Relaxed surfaces of MgSnAs2 (I-42d)

Miller indices refer to the conventional cell with roughly a = 6.0 Å, c = 11.7 Å. A slab's termination, or an adsorbate's site, needn't be the most stable one. Unless it was free, the lattice is the bulk crystal's, which may come from another functional.

A (110) slab with O added as an adsorbate (As8Mg4OSn4), relaxed in RPBE with the first 8 atoms held:
17
Lattice="7.5174 0 0 -2.3885 7.1279 0 0 0 20.911" pbc="T T F"
As 2.624 6.298 5.55
As -0.016 2.65 5.758
Sn 7.222 0.085 6.428
Mg 2.363 3.801 6.385
Mg 1.576 7.027 7.925
As 3.884 2.571 8.139
Sn -1.105 3.474 8.051
As -0.983 6.162 8.162
As 2.76 6.079 10.213
As 0.099 2.556 10.264
Sn 2.642 3.384 10.388
Mg -2.225 7 10.468
Sn 1.031 7.122 11.892
Mg -1.045 3.928 12.192
As 3.503 2.494 12.93
As -1.187 6.406 12.86
O 5.164 2.931 13.139

A (110) slab with O added as an adsorbate (As8Mg4OSn4), relaxed in RPBE with the first 8 atoms held:
17
Lattice="7.5174 0 0 -2.3885 7.1279 0 0 0 20.911" pbc="T T F"
As 2.624 6.298 5.55
As -0.016 2.65 5.758
Sn 7.222 0.085 6.428
Mg 2.363 3.801 6.385
Mg 1.576 7.027 7.925
As 3.884 2.571 8.139
Sn -1.105 3.474 8.051
As -0.983 6.162 8.162
As 0.141 2.429 10.239
As 2.731 6.161 10.178
Sn 2.627 3.461 10.394
Mg -2.189 6.84 10.484
Mg 6.016 3.602 11.874
O -1.633 5.516 11.878
Sn 3.673 0.223 12.033
As 3.733 2.75 12.747
As -0.975 6.795 13.055

A (110) slab with O added as an adsorbate (As8Mg4OSn4), relaxed in RPBE with the first 8 atoms held:
17
Lattice="7.5174 0 0 -2.3885 7.1279 0 0 0 20.911" pbc="T T F"
As 2.624 6.298 5.55
As -0.016 2.65 5.758
Sn 7.222 0.085 6.428
Mg 2.363 3.801 6.385
Mg 1.576 7.027 7.925
As 3.884 2.571 8.139
Sn -1.105 3.474 8.051
As -0.983 6.162 8.162
As 0.125 2.64 10.289
As 2.767 6.131 10.259
Sn 2.704 3.442 10.399
Mg -2.212 7.111 10.392
O -0.901 6.782 11.781
Sn 1.228 7.072 12.24
Mg 6.228 3.566 12.312
As 3.707 2.589 12.732
As -0.745 5.92 13.528

A (110) slab with CO added as an adsorbate (As8CMg4OSn4), relaxed in RPBE with the first 8 atoms held:
18
Lattice="7.5174 0 0 -2.3885 7.1279 0 0 0 20.911" pbc="T T F"
As 2.624 6.298 5.55
As -0.016 2.65 5.758
Sn 7.222 0.085 6.428
Mg 2.363 3.801 6.385
Mg 1.576 7.027 7.925
As 3.884 2.571 8.139
Sn -1.105 3.474 8.051
As -0.983 6.162 8.162
As 0.124 2.567 10.263
Sn 2.649 3.48 10.349
As 2.767 6.171 10.256
Mg -2.181 7.014 10.476
Sn 3.443 0.088 11.984
Mg 6.208 3.708 12.166
As 3.721 2.651 12.645
As -1.15 6.292 12.858
C -0.349 2.975 14.211
O -0.008 2.801 15.283
